Relaxed structures from a DFT study of these cases:
- TiCl4 adsorbed on a full inhibitor layer of acetylacetone (enol) (bound by Hacac → C5H7O2* + ½ H2; 3.4 per nm²) on bare TiN(100)
- the reaction TiCl4 → TiCl3* + Cl* at a full inhibitor layer of acetylacetone (enol) (bound by Hacac → C5H7O2* + ½ H2; 3.4 per nm²) on bare TiN(100)
- the reaction [C5H7O2]* + TiCl4 → Cl* + [C5H7O2]TiCl3* at a full inhibitor layer of acetylacetone (enol) (bound by Hacac → C5H7O2* + ½ H2; 3.4 per nm²) on bare TiN(100)
- TiCl4 adsorbed on a full inhibitor layer of acetylacetone (enol) (bound by Hacac → C5H7O2* + ½ H2; 3.4 per nm²), less one molecule per cell, on bare TiN(100)
- the reaction TiCl4 → TiCl3* + Cl* at a full inhibitor layer of acetylacetone (enol) (bound by Hacac → C5H7O2* + ½ H2; 3.4 per nm²), less one molecule per cell, on bare TiN(100)
- the reaction TiCl4 → TiCl4* (between the inhibitors) at a full inhibitor layer of acetylacetone (enol) (bound by Hacac → C5H7O2* + ½ H2; 3.4 per nm²), less one molecule per cell, on bare TiN(100)
- the reaction [C5H7O2]* + TiCl4 → Cl* + [C5H7O2]TiCl3* at a full inhibitor layer of acetylacetone (enol) (bound by Hacac → C5H7O2* + ½ H2; 3.4 per nm²), less one molecule per cell, on bare TiN(100)

They can include metastable forms and reference structures, such as a clean host or a free molecule. Learned potentials proposed many of the starting structures, and made any amorphous part.

A slab (C25Cl4H35N80O10Ti81, net moment 0.8 μB), relaxed in r2SCAN+rVV10 with the first 80 atoms held:
235
Lattice="13.3585 0 0 0 13.3585 0 0 0 30" pbc="T T F"
N 0 0 6
N 6.679 0 6
Ti 4.676 0.668 6
Ti 11.355 0.668 6
N 2.672 1.336 6
N 9.351 1.336 6
Ti 0.668 2.004 6
Ti 7.347 2.004 6
N 5.343 2.672 6
N 12.023 2.672 6
Ti 3.34 3.34 6
Ti 10.019 3.34 6
N 1.336 4.008 6
N 8.015 4.008 6
Ti 6.011 4.676 6
Ti 12.691 4.676 6
N 4.008 5.343 6
N 10.687 5.343 6
Ti 2.004 6.011 6
Ti 8.683 6.011 6
N 0 6.679 6
N 6.679 6.679 6
Ti 4.676 7.347 6
Ti 11.355 7.347 6
N 2.672 8.015 6
N 9.351 8.015 6
Ti 0.668 8.683 6
Ti 7.347 8.683 6
N 5.343 9.351 6
N 12.023 9.351 6
Ti 3.34 10.019 6
Ti 10.019 10.019 6
N 1.336 10.687 6
N 8.015 10.687 6
Ti 6.011 11.355 6
Ti 12.691 11.355 6
N 4.008 12.023 6
N 10.687 12.023 6
Ti 2.004 12.691 6
Ti 8.683 12.691 6
Ti 0 0 8.112
Ti 6.679 0 8.112
N 4.676 0.668 8.112
N 11.355 0.668 8.112
Ti 2.672 1.336 8.112
Ti 9.351 1.336 8.112
N 0.668 2.004 8.112
N 7.347 2.004 8.112
Ti 5.343 2.672 8.112
Ti 12.023 2.672 8.112
N 3.34 3.34 8.112
N 10.019 3.34 8.112
Ti 1.336 4.008 8.112
Ti 8.015 4.008 8.112
N 6.011 4.676 8.112
N 12.691 4.676 8.112
Ti 4.008 5.343 8.112
Ti 10.687 5.343 8.112
N 2.004 6.011 8.112
N 8.683 6.011 8.112
Ti 0 6.679 8.112
Ti 6.679 6.679 8.112
N 4.676 7.347 8.112
N 11.355 7.347 8.112
Ti 2.672 8.015 8.112
Ti 9.351 8.015 8.112
N 0.668 8.683 8.112
N 7.347 8.683 8.112
Ti 5.343 9.351 8.112
Ti 12.023 9.351 8.112
N 3.34 10.019 8.112
N 10.019 10.019 8.112
Ti 1.336 10.687 8.112
Ti 8.015 10.687 8.112
N 6.011 11.355 8.112
N 12.691 11.355 8.112
Ti 4.008 12.023 8.112
Ti 10.687 12.023 8.112
N 2.004 12.691 8.112
N 8.683 12.691 8.112
N 0.002 0.002 10.244
N 6.678 0.006 10.249
Ti 4.657 0.647 10.23
Ti 11.331 0.656 10.205
Ti 0.693 2.007 10.23
Ti 7.374 1.997 10.213
N 5.34 2.674 10.237
N 12.023 2.673 10.238
Ti 3.3 3.342 10.22
Ti 9.986 3.34 10.228
Ti 6.051 4.687 10.212
Ti 12.73 4.683 10.222
N 4.009 5.34 10.236
N 10.689 5.34 10.241
Ti 1.981 6.019 10.224
Ti 8.661 6.023 10.219
Ti 4.667 7.35 10.22
Ti 11.352 7.35 10.213
Ti 0.694 8.667 10.225
Ti 7.372 8.667 10.228
N 5.34 9.355 10.241
N 12.024 9.351 10.24
Ti 3.312 10.04 10.233
Ti 9.994 10.024 10.216
Ti 12.7 11.349 10.237
Ti 6.009 11.371 10.23
Ti 2.022 12.681 10.227
N 2.673 1.334 10.258
N 9.357 1.329 10.253
N 1.335 4.01 10.268
N 8.016 4.011 10.263
N 6.671 6.684 10.257
N 13.354 6.683 10.257
N 2.676 8.018 10.26
N 9.357 8.012 10.264
N 1.33 10.686 10.272
N 8.005 10.686 10.252
N 4.009 12.019 10.275
N 10.689 12.014 10.25
Ti 8.682 12.685 10.379
Ti 5.339 2.685 12.2
Ti 12.04 2.678 12.219
Ti 10.684 5.343 12.221
Ti 4.012 5.35 12.21
Ti 5.326 9.349 12.219
Ti 12.02 9.344 12.223
Ti 0.004 13.353 12.23
Ti 6.643 0.018 12.337
N 4.671 0.688 12.29
N 11.382 0.67 12.284
N 7.351 2.036 12.269
N 3.355 3.356 12.332
N 10.036 3.358 12.341
N 5.985 4.667 12.316
N 12.67 4.673 12.323
N 2.016 6.004 12.297
N 8.689 6.005 12.283
N 4.674 7.346 12.31
N 11.367 7.344 12.268
N 0.655 8.686 12.297
N 7.339 8.664 12.306
N 3.352 10.017 12.312
N 10.023 9.996 12.309
N 5.994 11.351 12.311
N 1.984 12.693 12.309
Ti 2.669 1.354 12.403
Ti 9.385 1.388 12.361
N 0.65 1.994 12.353
Ti 1.332 4.017 12.439
Ti 7.994 4.018 12.447
Ti 6.676 6.69 12.424
Ti 13.355 6.677 12.415
Ti 2.667 8.01 12.417
Ti 9.376 7.996 12.441
Ti 7.992 10.629 12.353
N 12.693 11.351 12.355
Ti 10.714 12.003 12.367
Ti 1.327 10.673 12.458
Ti 3.988 12.027 12.453
N 8.676 12.688 12.46
O 2.69 7.994 14.342
O 9.714 1.122 14.432
O 2.839 1.282 14.357
O 7.904 4.04 14.413
O 1.222 4.087 14.42
O 6.638 6.669 14.357
O 13.307 6.707 14.367
O 1.395 10.585 14.416
O 10.59 12.006 14.423
O 4.002 12.055 14.443
Ti 8.734 12.712 14.511
H 12.028 3.163 14.62
Cl 6.689 0.499 14.726
Cl 9.684 7.737 14.764
Cl 7.824 10.533 14.781
H 10.324 3.454 15.004
C 10.849 1.389 15.091
H 5.082 2.954 15.1
C 11.182 2.832 15.248
H 3.435 3.589 15.267
C 3.618 1.443 15.353
C 11.39 12.378 15.443
C 4.126 2.831 15.632
C 0.754 4.122 15.607
C 13.159 6.451 15.598
C 6.785 6.552 15.613
C 2.7 8.16 15.602
C 1.705 10.469 15.644
C 4.279 12.433 15.623
C 11.62 0.37 15.652
C 7.691 4.206 15.66
H 0.891 2 15.816
H 4.073 6.557 15.917
H 12.495 8.452 15.912
H 12.455 10.575 15.851
H 5.707 8.357 15.984
H 0.852 12.397 16.014
C 4.083 0.378 16.115
H 8.501 2.251 16.06
H 4.911 10.452 16.107
C 0.12 5.219 16.19
C 7.197 5.377 16.245
C 2.27 9.327 16.234
H 11.504 3.046 16.269
C 11.743 11.251 16.334
H 12.35 0.654 16.401
C 0.935 2.886 16.449
H 2.424 6.227 16.438
C 3.202 6.997 16.408
C 6.504 7.769 16.439
H 7.405 8.388 16.437
C 12.599 7.531 16.477
H 10.827 10.684 16.519
C 4.964 11.452 16.527
C 1.428 11.641 16.544
C 8.012 3.063 16.583
H 6.016 11.739 16.628
H 4.355 2.982 16.688
H 11.61 7.24 16.836
H 1.917 2.897 16.925
H 2.36 12.099 16.872
Cl 8.756 12.802 16.914
H 4.591 0.606 17.045
H 7.091 2.668 17.021
H 0.19 2.829 17.241
H 13.215 5.118 17.236
H 7.178 5.385 17.328
H 13.244 7.695 17.343
H 2.398 9.367 17.309
H 12.143 11.594 17.284
H 8.636 3.404 17.412
H 3.456 7.277 17.429
H 0.9 11.321 17.441
H 6.251 7.52 17.468
H 4.526 11.464 17.527

A slab (C25H35N80O10Ti80), relaxed in r2SCAN+rVV10 with the first 80 atoms held:
230
Lattice="13.3585 0 0 0 13.3585 0 0 0 25" pbc="T T F"
N 0 0 6
N 6.679 0 6
Ti 4.676 0.668 6
Ti 11.355 0.668 6
N 2.672 1.336 6
N 9.351 1.336 6
Ti 0.668 2.004 6
Ti 7.347 2.004 6
N 5.343 2.672 6
N 12.023 2.672 6
Ti 3.34 3.34 6
Ti 10.019 3.34 6
N 1.336 4.008 6
N 8.015 4.008 6
Ti 6.011 4.676 6
Ti 12.691 4.676 6
N 4.008 5.343 6
N 10.687 5.343 6
Ti 2.004 6.011 6
Ti 8.683 6.011 6
N 0 6.679 6
N 6.679 6.679 6
Ti 4.676 7.347 6
Ti 11.355 7.347 6
N 2.672 8.015 6
N 9.351 8.015 6
Ti 0.668 8.683 6
Ti 7.347 8.683 6
N 5.343 9.351 6
N 12.023 9.351 6
Ti 3.34 10.019 6
Ti 10.019 10.019 6
N 1.336 10.687 6
N 8.015 10.687 6
Ti 6.011 11.355 6
Ti 12.691 11.355 6
N 4.008 12.023 6
N 10.687 12.023 6
Ti 2.004 12.691 6
Ti 8.683 12.691 6
Ti 0 0 8.112
Ti 6.679 0 8.112
N 4.676 0.668 8.112
N 11.355 0.668 8.112
Ti 2.672 1.336 8.112
Ti 9.351 1.336 8.112
N 0.668 2.004 8.112
N 7.347 2.004 8.112
Ti 5.343 2.672 8.112
Ti 12.023 2.672 8.112
N 3.34 3.34 8.112
N 10.019 3.34 8.112
Ti 1.336 4.008 8.112
Ti 8.015 4.008 8.112
N 6.011 4.676 8.112
N 12.691 4.676 8.112
Ti 4.008 5.343 8.112
Ti 10.687 5.343 8.112
N 2.004 6.011 8.112
N 8.683 6.011 8.112
Ti 0 6.679 8.112
Ti 6.679 6.679 8.112
N 4.676 7.347 8.112
N 11.355 7.347 8.112
Ti 2.672 8.015 8.112
Ti 9.351 8.015 8.112
N 0.668 8.683 8.112
N 7.347 8.683 8.112
Ti 5.343 9.351 8.112
Ti 12.023 9.351 8.112
N 3.34 10.019 8.112
N 10.019 10.019 8.112
Ti 1.336 10.687 8.112
Ti 8.015 10.687 8.112
N 6.011 11.355 8.112
N 12.691 11.355 8.112
Ti 4.008 12.023 8.112
Ti 10.687 12.023 8.112
N 2.004 12.691 8.112
N 8.683 12.691 8.112
N 0.001 0.004 10.246
N 6.682 0.004 10.242
Ti 4.647 0.661 10.219
Ti 11.328 0.677 10.232
Ti 0.68 2.017 10.227
Ti 7.38 2.014 10.238
N 5.343 2.675 10.239
Ti 3.309 3.334 10.221
Ti 10.013 3.334 10.241
Ti 6.038 4.695 10.229
Ti 12.71 4.664 10.204
N 4.002 5.341 10.248
N 10.685 5.339 10.25
Ti 1.972 6.014 10.221
Ti 8.663 5.992 10.226
Ti 11.376 7.329 10.21
Ti 4.667 7.35 10.238
N 9.357 8.011 10.234
Ti 0.692 8.676 10.227
Ti 7.34 8.654 10.208
N 12.029 9.347 10.232
N 5.338 9.35 10.239
Ti 3.321 10.026 10.23
Ti 10.025 10.044 10.211
N 8.009 10.689 10.235
Ti 5.988 11.36 10.224
Ti 12.693 11.353 10.229
Ti 2.033 12.68 10.231
Ti 8.717 12.706 10.222
N 2.668 1.333 10.264
N 9.351 1.341 10.271
N 12.026 2.672 10.259
N 1.338 4.006 10.266
N 8.017 4.005 10.266
N 0 6.685 10.257
N 6.672 6.68 10.258
N 2.673 8.009 10.273
N 1.332 10.686 10.268
N 4.01 12.017 10.264
N 10.696 12.028 10.262
Ti 5.344 2.668 12.211
N 12.683 4.707 12.166
Ti 4.006 5.351 12.228
Ti 9.345 8.015 12.208
Ti 5.349 9.344 12.226
Ti 12.018 9.356 12.212
Ti 8.017 10.682 12.208
Ti 13.351 13.347 12.221
Ti 6.679 13.35 12.218
N 4.701 0.676 12.317
N 11.383 0.679 12.343
N 0.67 1.97 12.282
N 7.324 1.993 12.342
N 5.98 4.674 12.318
Ti 10.687 5.339 12.289
N 1.998 5.994 12.342
N 8.708 6.022 12.342
N 4.671 7.344 12.347
N 11.329 7.365 12.292
N 0.644 8.671 12.313
N 7.359 8.702 12.335
N 3.356 10.007 12.308
N 10.012 9.997 12.342
N 12.688 11.351 12.335
N 1.99 12.69 12.308
N 8.664 12.678 12.328
Ti 2.677 1.321 12.42
Ti 9.364 1.331 12.433
Ti 12.022 2.697 12.405
N 10.027 3.346 12.359
N 3.338 3.358 12.358
Ti 8.011 4.008 12.397
Ti 6.7 6.68 12.404
Ti 2.671 8.02 12.433
Ti 1.351 10.692 12.422
N 6.037 11.344 12.355
Ti 4.016 12.021 12.422
Ti 10.687 12.014 12.411
Ti 1.325 4.004 12.538
Ti 13.345 6.681 12.473
O 0.741 3.874 14.289
O 12.977 6.467 14.329
O 2.755 1.272 14.382
O 9.421 1.307 14.445
O 7.691 4.146 14.393
O 6.722 6.815 14.414
O 2.565 8.048 14.402
O 1.338 10.622 14.374
O 10.589 12.006 14.37
O 4.011 12.059 14.371
C 12.781 3.406 14.45
H 5.301 2.396 14.761
C 11.798 4.427 14.807
C 11.896 5.803 14.766
H 10.684 7.574 14.848
H 0.163 1.462 14.988
H 6.947 1.846 15.116
H 11.778 1.645 15.241
C 6.696 3.982 15.166
H 10.87 4.041 15.222
C 12.741 2.155 15.315
C 6.191 2.58 15.385
C 10.872 6.674 15.444
C 6.179 6.394 15.481
C 1.95 7.954 15.514
H 9.267 9.926 15.474
C 0.987 10.271 15.544
C 9.989 11.924 15.492
C 3.06 1.218 15.615
H 1.529 5.883 15.605
H 9.93 6.148 15.612
C 4.003 12.252 15.623
C 9.365 0.982 15.668
C 6.048 5.04 15.82
H 4.858 8.02 15.833
H 12.799 11.718 15.755
H 3.345 3.3 15.936
C 1.229 9.007 16.098
H 10.905 10.081 16.082
C 9.918 10.55 16.098
H 5.503 10.829 16.136
C 3.6 0.086 16.242
H 8.896 3.011 16.182
C 2.054 6.63 16.21
C 9.457 13.023 16.162
H 3.101 6.325 16.265
H 3.851 10.235 16.265
C 0.28 11.331 16.34
H 5.848 2.424 16.409
H 12.92 2.38 16.378
C 2.817 2.468 16.412
H 1.762 2.738 16.368
H 11.264 7.017 16.408
C 5.622 7.46 16.381
C 4.492 11.101 16.456
H 0.968 12.168 16.496
H 5.394 4.792 16.648
H 6.422 8.164 16.625
C 9.215 2.095 16.672
H 10.185 2.274 17.147
H 0.821 8.825 17.084
H 9.526 10.558 17.113
H 1.621 6.648 17.21
H 9.166 12.873 17.195
H 3.733 0.143 17.315
H 5.197 7.065 17.302
H 13.286 10.971 17.306
H 3.141 2.37 17.447
H 8.515 1.825 17.464
H 4.495 11.319 17.522

A slab (C25Cl4H35N80O10Ti81), relaxed in r2SCAN+rVV10 with the first 80 atoms held:
235
Lattice="13.3585 0 0 0 13.3585 0 0 0 30" pbc="T T F"
N 0 0 6
N 6.679 0 6
Ti 4.676 0.668 6
Ti 11.355 0.668 6
N 2.672 1.336 6
N 9.351 1.336 6
Ti 0.668 2.004 6
Ti 7.347 2.004 6
N 5.343 2.672 6
N 12.023 2.672 6
Ti 3.34 3.34 6
Ti 10.019 3.34 6
N 1.336 4.008 6
N 8.015 4.008 6
Ti 6.011 4.676 6
Ti 12.691 4.676 6
N 4.008 5.343 6
N 10.687 5.343 6
Ti 2.004 6.011 6
Ti 8.683 6.011 6
N 0 6.679 6
N 6.679 6.679 6
Ti 4.676 7.347 6
Ti 11.355 7.347 6
N 2.672 8.015 6
N 9.351 8.015 6
Ti 0.668 8.683 6
Ti 7.347 8.683 6
N 5.343 9.351 6
N 12.023 9.351 6
Ti 3.34 10.019 6
Ti 10.019 10.019 6
N 1.336 10.687 6
N 8.015 10.687 6
Ti 6.011 11.355 6
Ti 12.691 11.355 6
N 4.008 12.023 6
N 10.687 12.023 6
Ti 2.004 12.691 6
Ti 8.683 12.691 6
Ti 0 0 8.112
Ti 6.679 0 8.112
N 4.676 0.668 8.112
N 11.355 0.668 8.112
Ti 2.672 1.336 8.112
Ti 9.351 1.336 8.112
N 0.668 2.004 8.112
N 7.347 2.004 8.112
Ti 5.343 2.672 8.112
Ti 12.023 2.672 8.112
N 3.34 3.34 8.112
N 10.019 3.34 8.112
Ti 1.336 4.008 8.112
Ti 8.015 4.008 8.112
N 6.011 4.676 8.112
N 12.691 4.676 8.112
Ti 4.008 5.343 8.112
Ti 10.687 5.343 8.112
N 2.004 6.011 8.112
N 8.683 6.011 8.112
Ti 0 6.679 8.112
Ti 6.679 6.679 8.112
N 4.676 7.347 8.112
N 11.355 7.347 8.112
Ti 2.672 8.015 8.112
Ti 9.351 8.015 8.112
N 0.668 8.683 8.112
N 7.347 8.683 8.112
Ti 5.343 9.351 8.112
Ti 12.023 9.351 8.112
N 3.34 10.019 8.112
N 10.019 10.019 8.112
Ti 1.336 10.687 8.112
Ti 8.015 10.687 8.112
N 6.011 11.355 8.112
N 12.691 11.355 8.112
Ti 4.008 12.023 8.112
Ti 10.687 12.023 8.112
N 2.004 12.691 8.112
N 8.683 12.691 8.112
N 0 0.004 10.235
N 6.678 0.009 10.238
Ti 4.635 0.662 10.224
Ti 11.321 0.663 10.226
Ti 0.696 2.014 10.231
Ti 7.376 2.015 10.229
N 12.025 2.672 10.237
Ti 10.004 3.335 10.239
Ti 6.016 4.701 10.238
Ti 12.724 4.683 10.222
N 10.691 5.337 10.248
Ti 2.005 6.017 10.244
Ti 8.659 5.99 10.223
Ti 4.671 7.322 10.237
Ti 11.374 7.332 10.211
N 9.358 8.01 10.233
Ti 0.692 8.673 10.217
Ti 7.341 8.652 10.211
N 5.34 9.345 10.235
N 12.029 9.347 10.229
Ti 3.324 10.027 10.226
Ti 10.025 10.041 10.207
N 8.01 10.687 10.229
Ti 5.994 11.365 10.206
Ti 12.689 11.355 10.214
Ti 2.027 12.679 10.23
Ti 8.712 12.706 10.217
N 2.668 1.338 10.276
N 9.35 1.341 10.264
N 5.338 2.674 10.251
Ti 3.313 3.354 10.253
N 1.338 4.013 10.281
N 8.01 4.005 10.266
N 4.004 5.34 10.272
N 0.008 6.682 10.259
N 6.675 6.678 10.274
N 2.682 8.017 10.276
N 1.331 10.687 10.263
N 4.008 12.02 10.261
N 10.691 12.023 10.256
Ti 5.329 2.667 12.229
Ti 12.014 2.66 12.239
Ti 9.344 8.018 12.208
Ti 5.368 9.35 12.212
Ti 12.008 9.357 12.208
Ti 8.026 10.684 12.2
Ti 13.343 13.344 12.209
Ti 6.681 13.356 12.211
N 4.691 0.679 12.331
N 11.374 0.663 12.319
N 0.659 1.998 12.317
N 7.324 1.985 12.332
N 3.332 3.323 12.35
N 10.034 3.35 12.349
N 5.997 4.675 12.302
N 12.681 4.676 12.284
Ti 10.702 5.347 12.256
N 2.002 6.03 12.316
N 8.719 6.017 12.314
N 4.696 7.361 12.327
N 11.335 7.358 12.307
N 0.658 8.684 12.282
N 7.361 8.706 12.333
N 3.357 10.033 12.294
N 10.013 9.995 12.338
N 6.044 11.343 12.314
N 12.674 11.356 12.3
N 1.985 12.676 12.311
N 8.658 12.678 12.326
Ti 2.656 1.309 12.447
Ti 9.359 1.323 12.422
Ti 1.315 4.011 12.434
Ti 8.023 3.99 12.415
Ti 6.718 6.678 12.45
Ti 1.321 10.693 12.413
Ti 4.02 12.008 12.42
Ti 10.683 12.02 12.417
Ti 4.014 5.353 12.45
Ti 0.021 6.718 12.466
Ti 2.688 8.044 12.459
H 11.563 2.436 14.339
O 7.768 4.054 14.338
O 13.182 6.786 14.335
O 4.187 12.042 14.325
O 9.46 1.342 14.423
O 7.035 6.806 14.432
O 2.765 8.316 14.359
O 1.08 10.628 14.367
O 10.548 12.013 14.371
O 2.488 1.055 14.455
O 0.922 4.144 14.533
H 13.225 1.773 14.622
Cl 3.931 5.275 14.744
C 12.475 2.477 14.97
H 10.985 8.023 15
C 13.034 3.859 15.095
C 12.201 6.266 15.051
H 5.329 2.857 15.257
C 12.076 4.925 15.296
H 9.078 10.008 15.31
H 6.846 1.924 15.385
C 7.047 4.063 15.39
H 5.043 8.125 15.462
C 3.038 8.771 15.519
C 9.889 11.962 15.466
H 6.623 12.133 15.497
C 4.523 12.475 15.485
C 1.182 10.402 15.612
C 2.605 0.663 15.65
C 9.442 1.049 15.654
C 6.316 2.807 15.742
C 7.117 6.505 15.667
C 11.317 7.266 15.718
H 12.097 2.127 15.935
H 11.237 4.633 15.92
C 9.658 10.593 16.034
H 5.663 10.757 16.033
H 12.786 11.594 15.963
H 9.343 3.132 16.14
C 5.744 11.846 16.086
C 9.441 13.086 16.147
H 0.7 0.021 16.214
C 3.763 0.031 16.178
C 6.946 5.211 16.174
H 10.454 6.794 16.187
C 4.241 8.21 16.197
H 7.089 8.59 16.197
C 2.24 9.697 16.185
H 10.607 10.07 16.161
H 0.933 1.735 16.506
Ti 1.089 4.469 16.482
H 4.031 7.193 16.538
H 11.907 7.773 16.492
C 0.075 10.899 16.497
C 1.422 0.77 16.555
C 7.387 7.634 16.623
C 9.406 2.175 16.651
H 6.102 2.734 16.808
H 8.463 7.673 16.821
H 12.843 10.032 16.809
H 4.548 8.824 17.043
H 9.12 10.616 16.981
H 5.906 12.157 17.117
H 3.936 0.139 17.241
Cl 2.963 3.444 17.247
H 6.627 5.111 17.204
Cl 1.259 6.607 17.159
H 9.132 12.95 17.177
H 8.554 2.064 17.325
H 10.302 2.156 17.277
H 2.382 9.785 17.255
H 0.462 11.357 17.408
H 1.68 0.564 17.591
H 6.888 7.477 17.579
Cl 13.081 3.635 18.131

A slab (C25Cl4H35N80O10Ti81), relaxed in r2SCAN+rVV10 with the first 80 atoms held:
235
Lattice="13.3585 0 0 0 13.3585 0 0 0 30" pbc="T T F"
N 0 0 6
N 6.679 0 6
Ti 4.676 0.668 6
Ti 11.355 0.668 6
N 2.672 1.336 6
N 9.351 1.336 6
Ti 0.668 2.004 6
Ti 7.347 2.004 6
N 5.343 2.672 6
N 12.023 2.672 6
Ti 3.34 3.34 6
Ti 10.019 3.34 6
N 1.336 4.008 6
N 8.015 4.008 6
Ti 6.011 4.676 6
Ti 12.691 4.676 6
N 4.008 5.343 6
N 10.687 5.343 6
Ti 2.004 6.011 6
Ti 8.683 6.011 6
N 0 6.679 6
N 6.679 6.679 6
Ti 4.676 7.347 6
Ti 11.355 7.347 6
N 2.672 8.015 6
N 9.351 8.015 6
Ti 0.668 8.683 6
Ti 7.347 8.683 6
N 5.343 9.351 6
N 12.023 9.351 6
Ti 3.34 10.019 6
Ti 10.019 10.019 6
N 1.336 10.687 6
N 8.015 10.687 6
Ti 6.011 11.355 6
Ti 12.691 11.355 6
N 4.008 12.023 6
N 10.687 12.023 6
Ti 2.004 12.691 6
Ti 8.683 12.691 6
Ti 0 0 8.112
Ti 6.679 0 8.112
N 4.676 0.668 8.112
N 11.355 0.668 8.112
Ti 2.672 1.336 8.112
Ti 9.351 1.336 8.112
N 0.668 2.004 8.112
N 7.347 2.004 8.112
Ti 5.343 2.672 8.112
Ti 12.023 2.672 8.112
N 3.34 3.34 8.112
N 10.019 3.34 8.112
Ti 1.336 4.008 8.112
Ti 8.015 4.008 8.112
N 6.011 4.676 8.112
N 12.691 4.676 8.112
Ti 4.008 5.343 8.112
Ti 10.687 5.343 8.112
N 2.004 6.011 8.112
N 8.683 6.011 8.112
Ti 0 6.679 8.112
Ti 6.679 6.679 8.112
N 4.676 7.347 8.112
N 11.355 7.347 8.112
Ti 2.672 8.015 8.112
Ti 9.351 8.015 8.112
N 0.668 8.683 8.112
N 7.347 8.683 8.112
Ti 5.343 9.351 8.112
Ti 12.023 9.351 8.112
N 3.34 10.019 8.112
N 10.019 10.019 8.112
Ti 1.336 10.687 8.112
Ti 8.015 10.687 8.112
N 6.011 11.355 8.112
N 12.691 11.355 8.112
Ti 4.008 12.023 8.112
Ti 10.687 12.023 8.112
N 2.004 12.691 8.112
N 8.683 12.691 8.112
N 0 0.008 10.241
N 6.68 0.007 10.241
Ti 4.639 0.663 10.22
Ti 11.321 0.668 10.229
Ti 0.696 2.012 10.242
Ti 7.381 2.011 10.232
N 5.344 2.674 10.247
N 12.026 2.668 10.25
Ti 10.008 3.34 10.244
Ti 3.32 3.354 10.238
Ti 6.015 4.705 10.235
Ti 12.711 4.677 10.194
N 10.687 5.338 10.236
Ti 8.664 5.989 10.216
Ti 4.659 7.326 10.246
Ti 11.363 7.328 10.207
N 9.353 8.014 10.229
Ti 0.691 8.675 10.223
Ti 7.337 8.653 10.208
N 5.336 9.344 10.238
N 12.027 9.348 10.232
Ti 3.318 10.017 10.23
Ti 10.023 10.047 10.207
N 8.009 10.688 10.232
Ti 5.993 11.364 10.217
Ti 12.692 11.36 10.213
Ti 2.026 12.676 10.224
Ti 8.713 12.708 10.22
N 2.67 1.336 10.271
N 9.352 1.343 10.274
N 1.339 4.012 10.278
N 8.009 4.004 10.265
N 4.002 5.341 10.273
Ti 2.002 6.016 10.258
N 0.005 6.683 10.264
N 6.672 6.68 10.273
N 2.674 8.011 10.285
N 1.33 10.686 10.261
N 4.009 12.016 10.256
N 10.693 12.027 10.255
Ti 13.351 0.004 12.219
Ti 5.339 2.671 12.22
N 12.694 4.669 12.179
Ti 9.349 8.02 12.204
Ti 5.357 9.346 12.219
Ti 12.011 9.357 12.212
Ti 8.022 10.685 12.204
Ti 6.681 13.357 12.216
N 4.703 0.672 12.321
N 11.38 0.677 12.331
N 7.328 1.987 12.346
Ti 12.023 2.695 12.277
N 3.33 3.32 12.313
N 6.003 4.673 12.289
Ti 10.688 5.344 12.299
N 8.714 6.019 12.305
N 4.682 7.357 12.346
N 11.331 7.378 12.277
N 0.636 8.67 12.32
N 7.356 8.708 12.326
N 3.35 10.02 12.293
N 10.01 9.998 12.336
N 6.039 11.344 12.335
N 12.681 11.356 12.295
N 1.991 12.689 12.298
N 8.665 12.678 12.331
Ti 2.674 1.311 12.447
Ti 9.372 1.327 12.449
N 0.668 1.994 12.352
N 10.027 3.346 12.355
Ti 1.319 4.003 12.412
Ti 8.019 3.994 12.413
Ti 4.013 5.35 12.447
N 1.984 6.018 12.368
Ti 6.71 6.683 12.445
Ti 13.336 6.687 12.382
Ti 1.315 10.691 12.418
Ti 4.007 12.002 12.392
Ti 10.694 12.016 12.408
Ti 2.658 8.03 12.49
O 12.781 6.321 14.34
O 1.214 10.714 14.334
O 4.092 11.98 14.333
O 10.661 11.982 14.344
O 2.791 1.15 14.42
O 7.793 4.1 14.353
O 6.972 6.811 14.407
O 2.682 8.281 14.422
O 9.496 1.288 14.471
O 0.724 4.09 14.55
C 11.563 5.64 14.509
C 12.877 3.459 14.747
Cl 4.035 5.108 14.736
H 10.383 7.416 14.74
C 11.709 4.236 14.781
H 0.447 1.561 14.965
H 9.491 5.896 15.022
H 12.03 1.491 15.062
H 10.819 3.739 15.148
C 10.44 6.412 15.175
C 12.916 2.073 15.329
H 6.467 11.356 15.326
C 4.609 12.377 15.425
H 7.02 1.978 15.501
H 5.482 2.867 15.495
C 7.149 4.122 15.452
C 10.178 11.912 15.523
C 3.322 1.154 15.58
C 2.949 8.715 15.593
H 9.601 9.876 15.584
C 1.526 10.763 15.568
C 9.544 0.97 15.699
C 7.093 6.573 15.653
H 4.717 7.56 15.766
C 6.503 2.85 15.897
H 2.775 3.169 15.935
H 1.27 12.837 15.904
Ti 0.059 5.425 15.999
C 5.638 11.471 16.034
C 4.245 0.204 16.052
H 6.863 8.657 16.114
H 11.244 10.149 16.131
C 7.029 5.292 16.207
C 2.381 9.855 16.176
H 5.197 10.482 16.179
C 10.23 10.558 16.168
H 13.193 11.872 16.215
C 9.676 13.015 16.203
H 9.148 3.005 16.292
H 10.599 6.534 16.252
C 0.921 11.895 16.338
H 12.966 2.12 16.425
C 3.913 7.919 16.405
C 2.899 2.246 16.495
C 7.307 7.76 16.547
H 8.386 7.922 16.641
C 9.507 2.074 16.719
H 3.403 7.028 16.782
Cl 13.232 7.603 16.809
H 1.921 2.004 16.921
H 4.672 0.398 17.027
H 6.41 2.79 16.981
H 6.027 11.845 16.98
H 10.519 2.249 17.097
H 2.611 10.022 17.219
H 9.879 10.567 17.199
H 3.591 2.396 17.322
Cl 1.879 5.127 17.306
H 6.786 5.206 17.258
H 4.298 8.489 17.25
H 9.484 12.888 17.261
H 1.171 11.867 17.396
H 6.914 7.591 17.549
H 8.895 1.799 17.579
Cl 12.03 4.622 17.67
